Relaxed point defects in Ti4Pd9Ni3 (P63/mmc)

Each is one defect in a periodic cell, named by the atoms that it adds and removes. Nearby atoms may have rearranged, and its site needn't be the most stable one. Unless it was free, the lattice is the bulk crystal's, which may come from another functional.

One Ni vacancy (Ni17Pd54Ti24), relaxed in r2SCAN:
95
Lattice="-8.1393 -4.6992 0 8.1393 -4.6992 0 0 0 17.5611" pbc="T T T"
Ti 0 -9.396 0.015
Pd -1.351 -7.05 0.018
Pd 1.351 -7.05 0.018
Pd -4.065 -7.043 0.004
Pd 4.065 -7.043 0.004
Ti -2.712 -4.703 0.006
Pd 0 -4.704 0.009
Ti 2.712 -4.703 0.006
Pd -1.338 -8.607 2.308
Pd 1.338 -8.607 2.308
Pd -2.696 -6.265 2.291
Pd 2.696 -6.265 2.291
Pd -4.069 -3.926 2.259
Pd -1.365 -3.91 2.255
Pd 1.365 -3.91 2.255
Pd 4.069 -3.926 2.259
Pd 0 -1.546 2.27
Ti 0 -6.264 2.443
Ti -2.717 -1.569 2.38
Ti 2.717 -1.569 2.38
Ni -4.084 -5.487 4.39
Ni 4.084 -5.487 4.39
Ni -1.357 -5.423 4.39
Ni 1.357 -5.423 4.39
Ti -5.414 -3.181 4.39
Ti 0 -3.153 4.39
Ti 5.414 -3.181 4.39
Ni -2.74 -3.123 4.39
Ni 2.74 -3.123 4.39
Ni -1.399 -0.856 4.39
Ni 1.399 -0.856 4.39
Ti 0 -6.264 6.337
Ti -2.717 -1.569 6.401
Ti 2.717 -1.569 6.401
Pd -1.338 -8.607 6.472
Pd 1.338 -8.607 6.472
Pd -2.696 -6.265 6.489
Pd 2.696 -6.265 6.489
Pd -4.069 -3.926 6.522
Pd -1.365 -3.91 6.526
Pd 1.365 -3.91 6.526
Pd 4.069 -3.926 6.522
Pd 0 -1.546 6.51
Ti 0 -9.396 8.766
Pd -1.351 -7.05 8.763
Pd 1.351 -7.05 8.763
Pd -4.065 -7.043 8.776
Pd 4.065 -7.043 8.776
Pd -5.431 -4.696 8.783
Ti -2.712 -4.703 8.775
Pd 0 -4.704 8.772
Ti 2.712 -4.703 8.775
Pd 5.431 -4.696 8.783
Pd -1.356 -2.348 8.786
Pd 1.356 -2.348 8.786
Pd 0 -7.838 11.042
Pd -1.363 -5.48 11.045
Pd 1.363 -5.48 11.045
Pd -2.716 -3.139 11.049
Pd 2.716 -3.139 11.049
Ti -2.71 -7.83 11.149
Ti 2.71 -7.83 11.149
Pd -4.065 -5.479 11.051
Pd 4.065 -5.479 11.051
Pd -1.35 -0.779 11.052
Pd 1.35 -0.779 11.052
Ti 0 -3.133 11.152
Ni -1.369 -8.602 13.171
Ni 1.369 -8.602 13.171
Ni -2.711 -6.283 13.171
Ti 0 -6.268 13.171
Ni 2.711 -6.283 13.171
Ni -4.089 -3.905 13.171
Ni -1.341 -3.909 13.171
Ni 1.341 -3.909 13.171
Ni 4.089 -3.905 13.171
Ti -2.712 -1.566 13.171
Ni 0 -1.587 13.171
Ti 2.712 -1.566 13.171
Ti -2.71 -7.83 15.192
Ti 2.71 -7.83 15.192
Ti 0 -3.133 15.19
Pd 0 -7.838 15.299
Pd -4.065 -5.479 15.291
Pd -1.363 -5.48 15.297
Pd 1.363 -5.48 15.297
Pd 4.065 -5.479 15.291
Pd -2.716 -3.139 15.292
Pd 2.716 -3.139 15.292
Pd -1.35 -0.779 15.29
Pd 1.35 -0.779 15.29
Pd -5.431 -4.696 17.559
Pd 5.431 -4.696 17.559
Pd -1.356 -2.348 17.555
Pd 1.356 -2.348 17.555
